Relaxed structures from a DFT study of interstitial H in amorphous InGaZnO4 of low density (5.53 g/cm³)

They can include metastable forms and reference structures, such as a clean host or a free molecule. Learned potentials proposed many of the starting structures, and made any amorphous part.

A periodic cell (Ga24HIn24O96Zn24, charge +1), relaxed in HSE06:
169
Lattice="13.2654 0 0 0 13.2654 0 0 0 13.2654" pbc="T T T"
In 7.612 1.778 0.051
O 2.975 5.652 0.07
O 11.433 3.04 0.18
Ga 2.831 1.718 0.293
Zn 13.166 2.211 0.729
Zn 10.424 9.539 0.671
O 5.573 4.167 0.894
O 6.759 8.724 0.874
O 8.758 10.784 1.032
O 6.321 0.448 1.102
O 3.68 8.613 1.054
O 1.947 0.41 1.323
O 8.022 5.721 1.283
Zn 10.022 5.996 1.27
O 4.176 11.97 1.254
In 10.077 12.427 1.255
In 5.113 10.015 1.415
Ga 2.321 11.839 1.368
Zn 3.771 4.669 1.581
O 3.182 2.843 1.686
O 12.14 12.529 1.745
Zn 10.348 3.085 1.822
Ga 7.589 7.424 1.82
O 9.432 7.842 1.788
O 8.159 2.743 1.873
Ga 7.108 4.277 1.869
O 11.224 9.856 2.402
O 10.281 1.295 2.51
Ga 5.394 13.018 2.527
O 10.741 4.782 2.598
O 0.155 2.125 2.678
Zn 3.401 7.757 2.713
O 1.457 11.006 2.736
Zn 8.048 10.8 2.845
O 4.089 5.962 2.959
Zn 12.754 10.886 2.968
O 6.136 11.213 2.988
In 2.312 1.613 3.087
Ga 10.192 8.635 3.267
O 9.156 12.375 3.344
In 12.073 0.683 3.361
In 8.369 1.136 3.431
O 6.693 7.332 3.432
O 3.92 9.852 3.524
O 3.933 0.353 3.592
O 6.724 4.485 3.704
O 6.466 0.553 3.983
Ga 5.571 5.974 4.004
O 2.164 7.983 4.141
O 8.774 9.471 4.082
Ga 2.025 9.878 4.147
Ga 11.038 5.542 4.203
O 11.207 7.389 4.157
Zn 0.026 3.178 4.495
O 12.191 12.27 4.528
O 0.067 9.74 4.591
Ga 5.219 10.609 4.555
O 1.901 2.758 4.692
Zn 10.25 11.601 4.73
Zn 7.427 8.363 4.911
O 8.903 2.53 4.967
Ga 8.034 4.197 4.989
Ga 4.977 0.458 5.141
O 11.892 1.922 5.118
O 12.493 4.847 5.127
O 9.381 5.493 5.067
O 4.854 6.216 5.664
In 2.904 6.953 5.725
In 12.12 8.469 5.699
O 5.942 9.392 5.685
O 2.104 10.905 5.744
O 4.889 11.976 5.787
Ga 10.35 1.909 6
O 10.903 10.335 5.974
In 0 11.303 6.053
O 4.563 1.871 6.203
O 9.835 0.001 6.312
In 2.968 3.294 6.359
O 2.034 5.17 6.383
O 0.297 7.256 6.543
O 7.198 4.46 6.565
Ga 0.209 5.455 6.584
O 7.664 7.373 6.596
Ga 9.249 6.486 6.685
H 10.617 12.926 6.773
O 10.588 7.713 7.06
In 3.61 10.811 7.144
O 2.982 8.405 7.229
Zn 5.84 5.658 7.288
O 1.491 2.362 7.497
In 6.389 8.787 7.639
O 12.967 9.836 7.6
O 7.198 1.846 7.66
In 10.029 9.598 7.676
O 9.994 2.189 7.795
Ga 5.472 2.417 7.762
O 4.513 4.058 7.798
O 9.778 5.135 7.792
Zn 1.072 8.54 7.772
Zn 8.601 0.529 7.864
O 12.955 12.458 7.861
O 8.069 9.939 8.014
In 8.377 3.587 8.065
O 12.975 4.804 8.254
O 2.727 12.295 8.274
In 1.185 0.516 8.372
O 4.822 9.901 8.611
O 5.527 7.105 8.665
Ga 0.708 3.382 8.867
Ga 12.623 10.981 9.027
O 4.823 1.521 9.199
In 3.509 7.873 9.223
In 11.081 5.487 9.309
O 10.826 10.602 9.307
O 7.915 12.816 9.325
O 13.038 1.892 9.504
Zn 11.08 2.154 9.492
O 7.207 4.234 9.527
Zn 3.787 4.633 9.505
O 1.481 8.564 9.631
Zn 7.924 10.833 9.646
Zn 6.24 0.436 9.786
O 2.168 3.421 9.977
Ga 3.183 12.368 10.056
O 2.729 6.144 10.192
O 2.092 0.548 10.329
O 11.746 7.221 10.283
O 11.002 3.821 10.491
O 4.977 12.329 10.547
O 10.158 0.897 10.619
Zn 3.666 2.042 10.622
O 9.255 6.16 10.577
Zn 6.203 7.404 10.587
In 0.546 7.071 10.733
O 6.965 9.26 10.682
O 13.259 11.011 10.748
In 5.047 10.203 10.812
O 2.977 10.721 10.838
Ga 7.968 4.939 10.993
O 4.404 8.218 11.139
Zn 0.663 1.518 11.24
Zn 10.53 10.505 11.198
Ga 8.723 13.181 11.167
O 4.304 3.888 11.344
O 8.705 11.335 11.359
O 0.256 5.215 11.531
Ga 1.412 10.056 11.482
Ga 10.37 7.199 11.608
O 7.024 0.611 11.653
O 6.535 5.948 11.715
In 2.161 4.503 11.836
Zn 11.799 4.529 12.189
O 1.3 8.37 12.243
O 9.781 8.845 12.173
Zn 10.862 1.55 12.3
O 7.491 3.584 12.28
Ga 5.746 4.392 12.348
O 4.005 1.116 12.352
O 12.701 0.806 12.538
In 7.763 9.859 12.637
O 1.441 2.65 12.712
In 3.178 7.554 12.675
In 5.357 12.849 12.682
O 5.815 10.807 12.751
O 10.982 6.133 12.935
O 11.129 11.164 12.896
In 12.905 12.107 13.006
O 9.314 0.524 13.103
O 1.442 11.197 13.107

A periodic cell (Ga24HIn24O96Zn24, charge +1), relaxed in r2SCAN:
169
Lattice="13.2654 0 0 0 13.2654 0 0 0 13.2654" pbc="T T T"
In 7.634 1.792 0.049
O 2.983 5.73 0.086
O 11.372 3.054 0.207
Ga 2.884 1.846 0.269
Zn 13.14 2.271 0.744
O 6.753 8.608 0.713
Zn 10.421 9.476 0.774
O 5.567 4.186 0.863
O 6.349 0.39 1.087
O 8.721 10.673 1.083
O 1.995 0.517 1.244
O 3.604 8.768 1.158
In 5.227 9.999 1.228
O 4.226 11.942 1.216
O 8.028 5.738 1.272
Zn 10.025 5.95 1.314
Ga 2.372 11.972 1.317
In 9.981 12.421 1.309
Zn 3.796 4.754 1.589
O 3.195 2.935 1.708
O 8.146 2.775 1.839
Zn 10.207 3.019 1.848
Ga 7.102 4.291 1.849
Ga 7.621 7.438 1.813
O 12.091 12.551 1.763
O 9.466 7.832 1.877
O 11.44 9.646 2.424
Ga 5.391 12.979 2.508
O 10.181 1.223 2.582
O 10.686 4.708 2.648
O 0.139 2.144 2.684
Zn 3.258 7.866 2.793
O 1.472 11.41 2.799
O 4.154 6.13 2.871
Zn 8.008 10.662 2.912
O 6.015 11.002 3.009
Zn 12.695 11.014 2.966
In 2.292 1.648 3.064
O 9.09 12.225 3.323
In 12.037 0.711 3.387
O 6.707 7.46 3.427
Ga 10.264 8.623 3.372
O 3.883 0.304 3.55
O 6.683 4.572 3.674
In 8.412 0.952 3.79
O 6.41 0.397 4.027
Ga 5.581 6.081 3.97
O 1.873 7.315 4.002
O 11.302 7.283 4.129
O 3.618 9.614 4.074
O 8.848 9.42 4.193
Ga 10.936 5.445 4.27
Ga 1.999 10.501 4.288
Zn 0.006 3.188 4.514
In 13.228 7.808 4.481
O 0.24 9.811 4.513
O 12.104 12.25 4.515
Ga 5.186 10.465 4.631
O 1.891 2.818 4.673
O 8.95 2.714 4.9
Zn 10.117 11.807 4.949
Ga 7.97 4.26 4.974
Zn 7.544 8.254 4.99
Ga 4.874 0.371 5.139
O 11.88 1.949 5.142
O 12.516 4.899 5.113
O 9.265 5.643 5.061
O 4.899 6.297 5.666
In 2.934 6.933 5.748
O 6.178 9.451 5.747
O 9.337 0.216 5.81
O 4.734 11.877 5.774
O 1.821 11.3 5.937
Ga 10.294 1.865 5.978
O 4.493 1.804 6.195
O 10.817 10.561 6.167
In 12.896 11.23 6.18
In 2.912 3.282 6.385
O 2.024 5.192 6.503
O 0.218 7.278 6.471
O 7.089 4.308 6.553
Ga 0.186 5.465 6.64
O 7.582 7.245 6.693
Ga 9.165 6.343 6.833
O 2.855 8.523 7.137
H 8.275 10.419 7.082
In 3.43 10.819 7.185
Zn 5.862 5.604 7.319
O 1.398 2.388 7.503
Zn 8.6 0.359 7.636
O 10.518 7.3 7.62
O 9.753 4.832 7.684
Zn 0.907 8.529 7.741
In 6.367 8.72 7.699
O 7.085 1.684 7.82
O 9.941 1.99 7.799
Ga 5.387 2.382 7.75
O 4.466 4.044 7.782
In 10.645 9.297 7.75
O 12.794 9.827 7.849
O 8.292 9.833 7.855
O 12.892 12.477 8.006
In 8.301 3.408 8.071
O 12.939 4.87 8.298
O 2.74 12.365 8.344
In 1.148 0.535 8.406
O 4.762 9.866 8.571
O 5.418 7.068 8.666
Ga 0.654 3.422 8.901
O 4.755 1.497 9.209
In 10.977 5.629 9.182
In 3.447 7.938 9.212
Ga 12.552 11.104 9.211
O 7.997 12.731 9.215
O 7.146 4.362 9.414
O 10.751 10.582 9.436
Zn 11.026 2.208 9.476
Zn 3.746 4.688 9.472
O 12.997 1.94 9.563
O 1.444 8.599 9.575
Zn 8.209 10.798 9.557
Zn 6.325 0.482 9.657
O 2.147 3.477 9.968
Ga 3.218 12.469 10.107
O 2.702 6.195 10.192
O 11.729 7.299 10.33
O 2.075 0.609 10.389
O 10.936 3.92 10.409
O 7.023 9.26 10.443
O 9.207 6.233 10.508
O 5.037 12.375 10.5
O 10.197 0.91 10.64
Zn 3.648 2.11 10.617
Zn 6.175 7.404 10.569
In 0.526 7.113 10.746
In 5.109 10.254 10.705
Ga 7.953 4.96 10.919
O 3.007 10.796 10.88
O 13.236 11.078 10.907
Ga 8.755 13.179 11.126
O 4.43 8.287 11.152
Zn 0.641 1.578 11.28
O 4.282 3.949 11.323
Zn 10.569 10.46 11.319
O 8.735 11.331 11.359
O 7.069 0.653 11.569
O 0.22 5.253 11.566
Ga 10.347 7.175 11.62
Ga 1.452 10.141 11.566
O 6.542 5.977 11.701
In 2.15 4.58 11.838
Zn 11.738 4.511 12.125
O 7.479 3.581 12.181
O 1.342 8.425 12.239
O 9.76 8.812 12.236
O 4.062 1.195 12.346
Zn 10.85 1.557 12.33
Ga 5.751 4.409 12.318
O 12.7 0.845 12.585
In 7.821 9.811 12.56
O 5.904 10.82 12.647
In 5.416 12.896 12.608
O 1.434 2.731 12.728
In 3.223 7.639 12.728
O 10.922 6.087 12.945
O 11.107 11.109 13.014
In 12.866 12.131 13.033
O 9.308 0.492 13.095
O 1.43 11.215 13.185

A periodic cell (Ga24HIn24O96Zn24, charge +1), relaxed in HSE06:
169
Lattice="13.2654 0 0 0 13.2654 0 0 0 13.2654" pbc="T T T"
In 7.629 1.791 0.047
O 2.986 5.739 0.067
O 11.381 3.054 0.214
Ga 2.878 1.851 0.269
Zn 13.145 2.276 0.744
O 6.766 8.646 0.731
Zn 10.423 9.489 0.763
O 5.566 4.209 0.862
O 6.327 0.406 1.077
O 3.628 8.751 1.142
O 8.729 10.693 1.076
In 5.218 10.009 1.224
O 4.218 11.939 1.23
O 2.003 0.53 1.26
O 8.021 5.762 1.255
Zn 10.021 5.961 1.316
Ga 2.369 11.99 1.338
In 9.972 12.43 1.317
Zn 3.793 4.768 1.579
O 3.189 2.944 1.701
O 8.152 2.805 1.792
Zn 10.199 3.018 1.849
Ga 7.109 4.31 1.83
Ga 7.624 7.454 1.809
O 12.066 12.556 1.768
O 9.466 7.842 1.873
O 11.452 9.644 2.41
Ga 5.393 12.987 2.503
O 10.165 1.227 2.614
O 0.135 2.119 2.691
O 10.671 4.713 2.651
Zn 3.267 7.861 2.787
O 1.474 11.412 2.811
O 4.156 6.125 2.882
Zn 8.017 10.664 2.909
O 6.016 11.007 2.998
Zn 12.696 11.016 2.971
In 2.303 1.665 3.06
O 9.101 12.222 3.331
In 12.024 0.705 3.395
O 6.715 7.455 3.421
Ga 10.283 8.62 3.355
O 3.897 0.329 3.541
O 6.71 4.586 3.661
In 8.424 0.925 3.839
O 6.418 0.397 4.024
Ga 5.592 6.079 3.964
O 1.884 7.326 4.013
O 11.333 7.282 4.098
O 3.621 9.627 4.053
O 8.872 9.416 4.176
Ga 10.955 5.451 4.261
Ga 2.001 10.493 4.292
Zn 0.003 3.168 4.508
In 13.244 7.809 4.481
O 0.244 9.805 4.515
O 12.119 12.25 4.523
Ga 5.181 10.474 4.615
O 1.893 2.795 4.678
O 8.94 2.705 4.914
Ga 7.992 4.271 4.962
Zn 7.551 8.27 4.975
Zn 10.132 11.807 4.964
Ga 4.879 0.374 5.13
O 11.874 1.934 5.146
O 12.52 4.883 5.104
O 9.299 5.636 5.076
O 4.897 6.296 5.652
In 2.936 6.91 5.746
O 6.18 9.467 5.727
O 9.34 0.217 5.821
O 4.726 11.88 5.759
Ga 10.293 1.867 5.985
O 1.829 11.257 5.952
O 4.488 1.793 6.194
O 10.829 10.563 6.187
In 12.903 11.22 6.184
In 2.908 3.263 6.382
O 7.116 4.348 6.538
O 2.027 5.171 6.478
O 0.217 7.256 6.453
Ga 0.191 5.448 6.627
O 7.598 7.272 6.678
Ga 9.167 6.355 6.839
O 2.873 8.482 7.14
H 8.251 10.421 7.109
In 3.445 10.83 7.19
Zn 5.847 5.6 7.303
O 1.416 2.365 7.508
Zn 8.587 0.384 7.648
O 10.505 7.319 7.634
O 9.738 4.856 7.714
Zn 0.915 8.506 7.721
In 6.346 8.72 7.661
O 7.082 1.707 7.789
O 9.931 2.01 7.797
Ga 5.377 2.365 7.751
O 4.462 4.026 7.772
In 10.657 9.303 7.758
O 12.812 9.817 7.841
O 8.259 9.837 7.875
In 8.29 3.424 8.047
O 12.924 12.454 8.006
O 12.94 4.845 8.275
O 2.75 12.365 8.343
In 1.153 0.524 8.406
O 4.767 9.875 8.56
O 5.426 7.087 8.652
Ga 0.65 3.404 8.889
O 4.761 1.492 9.215
In 10.977 5.624 9.193
In 3.439 7.905 9.207
Ga 12.578 11.084 9.21
O 7.983 12.741 9.222
O 7.146 4.334 9.412
O 10.785 10.568 9.435
O 13 1.922 9.547
Zn 11.027 2.211 9.48
Zn 3.748 4.657 9.476
O 1.439 8.526 9.554
Zn 8.152 10.804 9.569
Zn 6.314 0.473 9.677
O 2.128 3.471 9.972
Ga 3.215 12.462 10.105
O 2.74 6.172 10.198
O 11.717 7.28 10.344
O 2.071 0.597 10.378
O 11 3.927 10.408
O 9.205 6.2 10.532
O 7.003 9.281 10.491
O 5.026 12.362 10.51
Zn 3.638 2.093 10.623
Zn 6.16 7.417 10.565
O 10.172 0.937 10.653
In 5.087 10.249 10.71
In 0.505 7.133 10.772
Ga 7.926 4.951 10.914
O 2.995 10.798 10.886
O 13.246 11.073 10.909
O 4.407 8.291 11.139
Ga 8.751 13.183 11.128
Zn 0.642 1.575 11.273
O 4.268 3.919 11.336
Zn 10.559 10.455 11.313
O 8.736 11.338 11.354
O 7.067 0.641 11.585
O 0.243 5.295 11.609
Ga 10.329 7.171 11.625
Ga 1.451 10.172 11.611
O 6.512 5.964 11.675
In 2.153 4.586 11.827
Zn 11.751 4.531 12.141
O 7.453 3.571 12.175
O 1.35 8.445 12.237
O 9.745 8.813 12.229
Zn 10.852 1.553 12.344
Ga 5.735 4.403 12.316
O 4.038 1.166 12.351
O 12.704 0.839 12.582
In 7.815 9.836 12.567
In 5.41 12.896 12.61
O 1.438 2.733 12.721
In 3.217 7.64 12.717
O 5.887 10.829 12.651
O 10.926 6.105 12.952
O 11.108 11.12 13.003
In 12.848 12.139 13.047
O 9.303 0.497 13.112
O 1.412 11.242 13.209

A periodic cell (Ga24HIn24O96Zn24, charge +1), relaxed in r2SCAN:
169
Lattice="13.2654 0 0 0 13.2654 0 0 0 13.2654" pbc="T T T"
In 7.627 1.756 0.076
O 2.948 5.615 0.101
O 11.368 3.036 0.191
Ga 2.812 1.69 0.33
Zn 10.416 9.478 0.618
Zn 13.132 2.283 0.728
O 6.731 8.663 0.819
O 5.544 4.126 0.897
O 8.766 10.702 1.008
O 6.324 0.415 1.094
O 3.639 8.618 1.056
O 4.193 11.951 1.243
O 1.908 0.36 1.331
O 7.993 5.673 1.27
Zn 9.987 5.939 1.252
Ga 2.347 11.805 1.341
In 10.051 12.406 1.271
In 5.121 9.986 1.402
Zn 3.745 4.621 1.608
O 3.152 2.8 1.739
Ga 7.548 7.375 1.798
O 9.386 7.793 1.791
O 8.161 2.713 1.911
Zn 10.264 3.033 1.859
Ga 7.083 4.227 1.88
O 12.143 12.371 1.901
O 11.302 9.67 2.281
O 10.273 1.208 2.519
Ga 5.397 13.009 2.529
O 10.726 4.744 2.591
O 0.122 2.174 2.65
Zn 3.345 7.767 2.715
Zn 12.844 10.646 2.734
O 1.5 10.907 2.685
Zn 8.03 10.7 2.794
O 4.034 5.971 2.949
O 6.143 11.177 2.982
In 2.244 1.54 3.132
Ga 10.195 8.587 3.237
In 12.114 0.653 3.314
O 9.099 12.288 3.287
O 6.652 7.375 3.42
O 3.902 0.299 3.593
In 8.406 1.06 3.641
O 3.933 9.807 3.558
O 6.666 4.522 3.693
O 6.43 0.537 3.999
Ga 5.524 6.008 3.992
O 11.286 7.376 4.094
O 2.075 7.994 4.134
O 8.836 9.476 4.13
Ga 11.005 5.537 4.188
Ga 2.06 9.889 4.165
Zn 13.231 3.194 4.467
O 13.249 9.894 4.547
Ga 5.24 10.594 4.565
O 1.838 2.775 4.688
O 8.96 2.724 4.868
Zn 7.441 8.35 4.909
O 0.113 13.046 4.854
Ga 8.011 4.303 4.957
O 9.322 5.649 4.998
Zn 9.789 11.702 4.969
Ga 4.938 0.447 5.149
O 11.848 1.879 5.094
O 12.439 4.837 5.149
H 13.136 0.529 5.436
In 12.161 8.493 5.627
O 4.829 6.244 5.665
In 2.865 6.966 5.724
O 5.987 9.401 5.703
O 9.324 0.181 5.847
O 2.098 10.777 5.81
O 4.884 11.961 5.795
Ga 10.26 1.838 5.942
O 10.995 10.674 5.945
In 0.015 11.336 6.113
O 4.507 1.86 6.209
In 2.931 3.303 6.349
O 2 5.179 6.391
O 0.304 7.274 6.53
O 7.18 4.474 6.551
Ga 0.176 5.46 6.588
O 7.636 7.363 6.605
Ga 9.262 6.552 6.668
O 10.564 7.86 6.918
In 3.638 10.79 7.165
Zn 5.845 5.672 7.282
O 2.958 8.398 7.255
O 1.438 2.382 7.494
Zn 8.481 0.409 7.608
O 7.147 1.839 7.647
In 10.143 9.755 7.628
O 12.874 9.809 7.621
O 9.806 5.16 7.718
In 6.448 8.795 7.671
O 9.981 2.121 7.753
Ga 5.436 2.436 7.759
O 4.487 4.081 7.791
Zn 1.048 8.566 7.792
O 8.138 10.004 7.936
O 13.029 12.445 7.94
In 8.395 3.554 8.01
O 12.964 4.828 8.276
O 2.77 12.304 8.288
In 1.234 0.539 8.409
O 4.852 9.88 8.623
O 5.53 7.089 8.668
Ga 0.682 3.392 8.898
Ga 12.641 11.002 9.078
O 4.793 1.526 9.203
In 3.519 7.868 9.229
O 7.932 12.84 9.243
In 11.06 5.446 9.307
O 10.836 10.673 9.346
Zn 11.048 2.091 9.44
O 13.025 1.895 9.547
O 7.229 4.218 9.49
Zn 3.768 4.634 9.502
Zn 7.958 10.857 9.592
Zn 6.263 0.468 9.733
O 1.471 8.615 9.656
O 2.172 3.409 9.976
Ga 3.204 12.371 10.078
O 2.688 6.148 10.208
O 11.743 7.212 10.253
O 2.093 0.538 10.384
O 10.918 3.762 10.475
O 9.243 6.158 10.539
O 5.009 12.336 10.533
O 10.228 0.829 10.629
Zn 6.225 7.371 10.573
O 6.995 9.23 10.609
Zn 3.672 2.043 10.652
In 0.546 7.031 10.714
In 5.075 10.195 10.799
O 2.998 10.712 10.849
O -0.001 11.003 10.805
Ga 7.981 4.901 10.974
O 4.429 8.197 11.147
Ga 8.724 13.194 11.114
Zn 10.513 10.557 11.215
Zn 0.63 1.498 11.274
O 4.303 3.9 11.335
O 8.674 11.342 11.33
O 0.206 5.143 11.482
Ga 1.434 9.99 11.451
O 7.035 0.632 11.616
Ga 10.367 7.188 11.576
O 6.552 5.928 11.713
In 2.139 4.478 11.849
O 9.787 8.845 12.131
Zn 11.741 4.49 12.162
O 1.295 8.317 12.249
Zn 10.847 1.542 12.304
O 7.497 3.564 12.277
O 4.001 1.122 12.378
Ga 5.752 4.374 12.353
O 12.687 0.797 12.614
In 7.761 9.817 12.593
O 1.424 2.633 12.733
In 3.193 7.514 12.676
O 5.832 10.787 12.736
In 5.377 12.846 12.658
O 10.949 6.109 12.915
O 11.112 11.193 12.923
In 12.929 12.078 12.972
O 9.313 0.494 13.096
O 1.452 11.137 13.109

A periodic cell (Ga24HIn24O96Zn24, charge +1), relaxed in HSE06:
169
Lattice="13.2654 0 0 0 13.2654 0 0 0 13.2654" pbc="T T T"
In 7.628 1.748 0.081
O 2.96 5.629 0.077
O 11.382 3.036 0.198
Ga 2.812 1.689 0.32
Zn 10.414 9.481 0.611
Zn 13.145 2.29 0.722
O 6.743 8.694 0.829
O 5.548 4.148 0.899
O 8.771 10.715 1
O 6.302 0.426 1.078
O 3.665 8.607 1.054
O 4.186 11.942 1.25
O 1.926 0.37 1.344
O 7.987 5.69 1.264
Zn 9.987 5.956 1.259
In 10.05 12.404 1.271
In 5.117 9.994 1.393
Ga 2.342 11.813 1.356
Zn 3.747 4.639 1.594
O 3.149 2.813 1.715
Ga 7.549 7.389 1.795
O 9.382 7.801 1.798
O 8.159 2.718 1.898
Zn 10.268 3.04 1.861
Ga 7.092 4.236 1.869
O 12.128 12.369 1.901
O 11.322 9.648 2.267
O 10.275 1.22 2.539
Ga 5.402 13.011 2.52
O 0.131 2.158 2.649
O 10.717 4.757 2.598
Zn 3.345 7.763 2.713
O 1.502 10.906 2.698
Zn 12.845 10.636 2.751
Zn 8.035 10.715 2.79
O 4.04 5.972 2.95
O 6.14 11.183 2.97
In 2.269 1.571 3.116
Ga 10.203 8.593 3.233
In 12.115 0.656 3.3
O 9.114 12.296 3.286
O 6.658 7.374 3.415
O 3.921 0.333 3.579
In 8.419 1.058 3.649
O 3.933 9.815 3.56
O 6.687 4.533 3.686
O 6.446 0.539 3.985
Ga 5.533 6.007 3.98
O 11.274 7.387 4.114
O 2.096 7.994 4.147
O 8.842 9.482 4.112
Ga 11.017 5.545 4.189
Ga 2.068 9.884 4.174
Zn 13.236 3.177 4.471
O 13.251 9.881 4.568
Ga 5.24 10.605 4.553
O 1.847 2.757 4.689
O 8.955 2.718 4.873
Zn 7.445 8.361 4.899
O 0.002 13.007 4.88
Ga 8.022 4.306 4.955
O 9.346 5.632 5.02
Zn 9.79 11.705 4.985
Ga 4.954 0.467 5.131
O 11.848 1.869 5.099
O 12.449 4.831 5.135
H 12.994 0.489 5.447
O 4.832 6.245 5.646
In 12.151 8.492 5.647
In 2.873 6.949 5.721
O 6.005 9.431 5.693
O 2.112 10.763 5.825
O 4.881 11.979 5.772
O 9.329 0.184 5.852
Ga 10.26 1.839 5.941
O 10.98 10.653 5.964
In 0.027 11.313 6.127
O 4.51 1.866 6.199
In 2.927 3.292 6.346
O 1.999 5.166 6.361
O 7.2 4.502 6.55
O 0.278 7.259 6.532
Ga 0.179 5.451 6.577
O 7.646 7.385 6.597
Ga 9.26 6.556 6.675
O 10.554 7.867 6.928
In 3.656 10.837 7.162
Zn 5.832 5.679 7.263
O 2.959 8.339 7.266
O 1.46 2.365 7.501
Zn 8.464 0.43 7.605
O 7.143 1.86 7.606
In 6.434 8.802 7.65
In 10.119 9.748 7.632
O 12.9 9.801 7.62
O 9.979 2.139 7.746
O 9.792 5.181 7.748
Ga 5.434 2.433 7.754
O 4.483 4.073 7.784
Zn 1.055 8.536 7.79
O 13.056 12.42 7.95
In 8.394 3.563 7.996
O 8.127 9.987 7.957
O 12.965 4.805 8.256
O 2.788 12.328 8.284
In 1.232 0.53 8.407
O 4.85 9.901 8.599
O 5.536 7.108 8.658
Ga 0.681 3.376 8.884
Ga 12.646 10.978 9.077
O 4.805 1.533 9.204
In 3.508 7.841 9.229
O 7.925 12.85 9.243
In 11.066 5.438 9.311
O 10.847 10.642 9.338
Zn 11.048 2.093 9.442
O 13.03 1.879 9.528
O 7.26 4.149 9.512
Zn 3.763 4.614 9.504
Zn 7.933 10.867 9.594
O 1.468 8.578 9.657
Zn 6.259 0.469 9.752
O 2.153 3.41 9.981
Ga 3.206 12.374 10.075
O 2.703 6.133 10.204
O 11.741 7.188 10.265
O 2.089 0.533 10.371
O 10.988 3.767 10.476
O 5.004 12.328 10.535
O 10.208 0.853 10.641
Zn 3.667 2.036 10.65
O 9.248 6.123 10.566
Zn 6.213 7.381 10.572
O 6.972 9.248 10.632
In 0.538 7.048 10.741
In 5.056 10.192 10.792
O 2.989 10.721 10.847
O 13.26 10.985 10.805
Ga 7.97 4.883 10.981
O 4.409 8.204 11.136
Ga 8.722 13.195 11.109
Zn 10.507 10.541 11.211
Zn 0.632 1.496 11.264
O 4.293 3.88 11.344
O 8.677 11.347 11.324
O 0.231 5.186 11.535
Ga 1.432 10.01 11.473
O 7.04 0.62 11.63
Ga 10.359 7.179 11.58
O 6.531 5.908 11.681
In 2.144 4.485 11.843
O 9.777 8.838 12.126
Zn 11.756 4.508 12.18
Zn 10.853 1.532 12.321
O 7.481 3.556 12.294
O 1.308 8.336 12.254
O 3.985 1.093 12.372
Ga 5.742 4.367 12.354
O 12.697 0.787 12.61
In 7.753 9.84 12.594
O 1.431 2.634 12.722
In 3.192 7.525 12.676
O 5.817 10.793 12.73
In 5.373 12.843 12.656
O 10.953 6.123 12.925
O 11.111 11.196 12.918
In 12.915 12.077 12.984
O 9.315 0.497 13.115
O 1.437 11.156 13.123
